Relaxed structures: Fm-3m PbSe(100) on F-43m DyNiSb(110)

3 cells of PbSe(100) on 2 of DyNiSb(110), with [011] along [1-10]; the film is strained by +2.4% and −3.4% in the plane and +0.4% along its normal. The learned potential PET-MAD placed the film on the substrate, for up to three pairs of terminations. DFT then relaxed up to 6 Å on each side of the interface, with the rest of the substrate held and the rest of the film rigid, and the same atoms of each slab alone.

The interface (20 Dy, 20 Ni, 24 Pb, 20 Sb and 24 Se atoms), relaxed in r2SCAN+rVV10:
108
Lattice="4.4503 0 0 0 12.5873 0 0 0 60.48" pbc="T T F"
Sb 2.225 0.064 7.601
Sb 2.225 6.357 7.601
Dy 2.222 3.194 7.66
Dy 2.222 9.488 7.66
Ni 4.447 1.507 7.853
Ni 4.447 7.801 7.853
Sb 4.448 3.159 9.892
Ni 2.225 4.696 9.91
Dy 0 6.29 9.916
Sb 4.448 9.453 9.892
Ni 2.225 10.99 9.91
Dy 0 12.584 9.916
Sb 2.225 0 12.146
Ni 0 1.573 12.146
Dy 2.225 3.147 12.146
Sb 2.225 6.294 12.146
Ni 0 7.867 12.146
Dy 2.225 9.441 12.146
Dy 0 0 14.371
Sb 0 3.147 14.371
Ni 2.225 4.72 14.371
Dy 0 6.294 14.371
Sb 0 9.441 14.371
Ni 2.225 11.014 14.371
Sb 2.225 0 16.596
Ni 0 1.573 16.596
Dy 2.225 3.147 16.596
Sb 2.225 6.294 16.596
Ni 0 7.867 16.596
Dy 2.225 9.441 16.596
Dy 0 0 18.821
Sb 0 3.147 18.821
Ni 2.225 4.72 18.821
Dy 0 6.294 18.821
Sb 0 9.441 18.821
Ni 2.225 11.014 18.821
Sb 2.225 0 21.047
Ni 0 1.573 21.047
Dy 2.225 3.147 21.047
Sb 2.225 6.294 21.047
Ni 0 7.867 21.047
Dy 2.225 9.441 21.047
Sb 0 3.149 23.243
Ni 2.225 4.73 23.259
Dy 0 6.303 23.278
Sb 0 9.439 23.284
Ni 2.225 11.011 23.278
Dy 0 12.578 23.271
Dy 2.226 3.133 25.433
Ni 0.001 1.561 25.47
Sb 2.226 6.284 25.503
Ni 0.001 7.838 25.529
Dy 2.226 9.428 25.536
Sb 2.226 12.58 25.494
Sb 0.001 3.23 27.626
Ni 2.226 4.666 27.635
Ni 2.226 11.025 27.63
Dy 0.001 0.089 27.774
Dy 0.001 6.386 27.787
Sb 0.001 9.548 27.774
Se 2.226 0.11 29.504
Se 2.226 6.139 29.62
Pb 2.228 3.056 29.852
Pb 0.001 8.134 30.664
Se 2.227 9.831 31.543
Pb 0.002 11.785 31.607
Se 0.011 7.226 34.435
Pb 2.232 9.29 34.447
Se 0.011 3.062 34.498
Pb 2.23 5.184 34.542
Se 0.011 11.466 34.543
Pb 2.231 1.047 34.555
Se 2.234 0.982 37.486
Pb 0.009 3.08 37.486
Se 2.234 5.178 37.486
Pb 0.009 7.276 37.486
Se 2.234 9.374 37.486
Pb 0.009 11.472 37.486
Pb 2.234 0.982 40.57
Se 0.009 3.08 40.57
Pb 2.234 5.178 40.57
Se 0.009 7.276 40.57
Pb 2.234 9.374 40.57
Se 0.009 11.472 40.57
Se 2.234 0.982 43.653
Pb 0.009 3.08 43.653
Se 2.234 5.178 43.653
Pb 0.009 7.276 43.653
Se 2.234 9.374 43.653
Pb 0.009 11.472 43.653
Pb 2.234 0.982 46.737
Se 0.009 3.08 46.737
Pb 2.234 5.178 46.737
Se 0.009 7.276 46.737
Pb 2.234 9.374 46.737
Se 0.009 11.472 46.737
Se 2.231 0.975 49.928
Pb 0.006 3.075 49.947
Se 2.231 5.171 49.928
Pb 0.006 7.271 49.947
Se 2.231 9.367 49.928
Pb 0.006 11.466 49.947
Pb 2.231 0.991 52.81
Pb 2.231 5.186 52.81
Pb 2.231 9.382 52.81
Se 0.009 3.088 52.851
Se 0.009 7.284 52.851
Se 0.009 11.48 52.851

The strained slab of Fm-3m PbSe(100) alone (24 Pb and 24 Se atoms), relaxed in r2SCAN+rVV10:
48
Lattice="4.4503 0 0 0 12.5873 0 0 0 34.56" pbc="T T F"
Se 2.237 0.98 6.543
Se 2.237 5.177 6.543
Se 2.237 9.373 6.543
Pb 0.003 3.077 6.571
Pb 0.004 7.273 6.574
Pb 0.003 11.468 6.573
Pb 2.235 0.983 9.444
Pb 2.235 5.181 9.444
Pb 2.235 9.374 9.445
Se 0.011 3.081 9.459
Se 0.01 7.275 9.46
Se 0.01 11.472 9.459
Se 2.236 0.984 12.652
Pb 0.011 3.081 12.652
Se 2.236 5.179 12.652
Pb 0.011 7.277 12.652
Se 2.236 9.375 12.652
Pb 0.011 11.473 12.652
Pb 2.236 0.984 15.736
Se 0.011 3.081 15.736
Pb 2.236 5.179 15.736
Se 0.011 7.277 15.736
Pb 2.236 9.375 15.736
Se 0.011 11.473 15.736
Se 2.236 0.984 18.819
Pb 0.011 3.081 18.819
Se 2.236 5.179 18.819
Pb 0.011 7.277 18.819
Se 2.236 9.375 18.819
Pb 0.011 11.473 18.819
Pb 2.236 0.984 21.902
Se 0.011 3.081 21.902
Pb 2.236 5.179 21.902
Se 0.011 7.277 21.902
Pb 2.236 9.375 21.902
Se 0.011 11.473 21.902
Se 2.232 0.976 25.093
Pb 0.008 3.076 25.113
Se 2.232 5.172 25.093
Pb 0.008 7.272 25.113
Se 2.232 9.368 25.093
Pb 0.008 11.467 25.113
Pb 2.232 0.992 27.976
Se 0.011 3.089 28.017
Pb 2.232 5.187 27.976
Se 0.011 7.285 28.017
Pb 2.232 9.383 27.976
Se 0.011 11.481 28.017
